Relaxed structures: Re(0001) on N-ended Ta2N(0001) (ε-Fe2N structure)

The metal film is strained to fit the substrate, and the learned potential PET-MAD placed it. DFT then relaxed the substrate's upper half and the film's two nearest planes, with the rest of the film rigid.

The substrate's slab alone (36 N and 72 Ta atoms), relaxed in r2SCAN+rVV10:
108
Lattice="5.2789 0 0 0 27.4301 0 0 0 27.6957" pbc="T T F"
Ta 1.843 -0.001 5.504
Ta 4.36 1.595 5.501
Ta 1.722 2.978 5.5
Ta 4.483 4.571 5.504
Ta 1.721 6.167 5.501
Ta 4.362 7.549 5.5
Ta 1.843 9.143 5.504
Ta 4.36 10.739 5.501
Ta 1.722 12.121 5.5
Ta 4.483 13.714 5.504
Ta 1.721 15.31 5.501
Ta 4.362 16.693 5.5
Ta 1.843 18.286 5.504
Ta 4.36 19.882 5.501
Ta 1.722 21.264 5.5
Ta 4.482 22.858 5.504
Ta 1.721 24.454 5.501
Ta 4.362 25.836 5.5
N 0.001 0 6.625
N 2.64 4.572 6.625
N 0.001 9.144 6.625
N 2.64 13.715 6.625
N 0.001 18.287 6.625
N 2.64 22.859 6.625
Ta 3.531 0 7.868
Ta 0.874 1.514 7.87
Ta 3.513 3.058 7.87
Ta 0.892 4.572 7.868
Ta 3.513 6.085 7.87
Ta 0.874 7.63 7.87
Ta 3.531 9.143 7.868
Ta 0.874 10.657 7.87
Ta 3.513 12.202 7.87
Ta 0.892 13.715 7.868
Ta 3.513 15.229 7.87
Ta 0.874 16.773 7.87
Ta 3.531 18.287 7.868
Ta 0.874 19.8 7.87
Ta 3.513 21.345 7.87
Ta 0.892 22.858 7.868
Ta 3.513 24.372 7.87
Ta 0.874 25.917 7.87
N 2.639 1.524 9.115
N 0 3.048 9.115
N 0 6.096 9.115
N 2.639 7.62 9.115
N 2.639 10.667 9.115
N 0 12.191 9.115
N 0 15.239 9.115
N 2.639 16.763 9.115
N 2.639 19.811 9.115
N 0 21.335 9.115
N 0 24.382 9.115
N 2.639 25.906 9.115
Ta 1.77 0 10.378
Ta 4.394 1.532 10.377
Ta 1.754 3.04 10.377
Ta 4.409 4.572 10.378
Ta 1.755 6.103 10.377
Ta 4.394 7.612 10.377
Ta 1.77 9.144 10.378
Ta 4.394 10.675 10.377
Ta 1.755 12.183 10.377
Ta 4.409 13.715 10.378
Ta 1.755 15.247 10.377
Ta 4.394 16.755 10.377
Ta 1.77 18.287 10.378
Ta 4.394 19.818 10.377
Ta 1.755 21.327 10.377
Ta 4.409 22.859 10.378
Ta 1.755 24.39 10.377
Ta 4.394 25.898 10.377
N 0 0 11.552
N 2.64 4.571 11.552
N 0 9.143 11.552
N 2.64 13.715 11.552
N 0 18.287 11.552
N 2.639 22.858 11.552
Ta 3.473 0 12.804
Ta 0.903 1.562 12.803
Ta 3.543 3.008 12.803
Ta 0.834 4.572 12.804
Ta 3.542 6.134 12.803
Ta 0.903 7.58 12.803
Ta 3.473 9.144 12.804
Ta 0.903 10.706 12.803
Ta 3.543 12.152 12.803
Ta 0.834 13.715 12.804
Ta 3.542 15.277 12.803
Ta 0.903 16.724 12.803
Ta 3.473 18.287 12.804
Ta 0.903 19.849 12.803
Ta 3.543 21.295 12.803
Ta 0.834 22.859 12.804
Ta 3.542 24.421 12.803
Ta 0.903 25.867 12.803
N 2.639 1.524 13.729
N 0.001 3.047 13.728
N 0 6.096 13.729
N 2.64 7.619 13.728
N 2.639 10.668 13.729
N 0.001 12.191 13.728
N 0 15.239 13.729
N 2.64 16.762 13.728
N 2.639 19.811 13.729
N 0.001 21.334 13.728
N 0 24.383 13.729
N 2.64 25.906 13.728

The strained film alone (88 Re atoms), relaxed in r2SCAN+rVV10:
88
Lattice="5.2789 0 0 0 27.4301 0 0 0 27.6957" pbc="T T F"
Re 1.089 1.483 16.001
Re 3.728 1.483 16.001
Re 2.528 3.977 16.001
Re 5.168 3.977 16.001
Re 1.328 6.471 16.001
Re 3.968 6.471 16.001
Re 0.129 8.964 16.001
Re 2.768 8.964 16.001
Re 1.568 11.458 16.001
Re 4.208 11.458 16.001
Re 0.369 13.951 16.001
Re 3.008 13.951 16.001
Re 1.808 16.445 16.001
Re 4.448 16.445 16.001
Re 0.609 18.939 16.001
Re 3.248 18.939 16.001
Re 2.048 21.433 16.001
Re 4.688 21.433 16.001
Re 0.849 23.926 16.001
Re 3.488 23.926 16.001
Re 2.288 26.42 16.001
Re 4.928 26.42 16.001
Re 2.369 0.615 18.098
Re 5.008 0.615 18.098
Re 1.169 3.109 18.098
Re 3.809 3.109 18.098
Re 2.609 5.602 18.098
Re 5.248 5.602 18.098
Re 1.409 8.096 18.098
Re 4.048 8.096 18.098
Re 0.209 10.59 18.098
Re 2.849 10.59 18.098
Re 1.649 13.083 18.098
Re 4.288 13.083 18.098
Re 0.449 15.577 18.098
Re 3.089 15.577 18.098
Re 1.889 18.071 18.098
Re 4.528 18.071 18.098
Re 0.689 20.564 18.098
Re 3.329 20.564 18.098
Re 2.129 23.058 18.098
Re 4.768 23.058 18.098
Re 0.929 25.552 18.098
Re 3.568 25.552 18.098
Re 1.052 1.493 20.38
Re 3.692 1.493 20.38
Re 2.492 3.987 20.38
Re 5.132 3.987 20.38
Re 1.292 6.481 20.38
Re 3.932 6.481 20.38
Re 0.093 8.974 20.38
Re 2.732 8.974 20.38
Re 1.532 11.468 20.38
Re 4.172 11.468 20.38
Re 0.332 13.962 20.38
Re 2.972 13.962 20.38
Re 1.772 16.455 20.38
Re 4.412 16.455 20.38
Re 0.572 18.949 20.38
Re 3.212 18.949 20.38
Re 2.012 21.442 20.38
Re 4.652 21.442 20.38
Re 0.812 23.936 20.38
Re 3.452 23.936 20.38
Re 2.252 26.43 20.38
Re 4.892 26.43 20.38
Re 2.332 0.662 22.605
Re 4.972 0.662 22.605
Re 1.132 3.156 22.605
Re 3.772 3.156 22.605
Re 2.572 5.649 22.605
Re 5.212 5.649 22.605
Re 1.372 8.143 22.605
Re 4.012 8.143 22.605
Re 0.172 10.637 22.605
Re 2.812 10.637 22.605
Re 1.612 13.13 22.605
Re 4.252 13.13 22.605
Re 0.412 15.624 22.605
Re 3.052 15.624 22.605
Re 1.852 18.118 22.605
Re 4.492 18.118 22.605
Re 0.652 20.611 22.605
Re 3.292 20.611 22.605
Re 2.092 23.105 22.605
Re 4.732 23.105 22.605
Re 0.892 25.599 22.605
Re 3.532 25.599 22.605
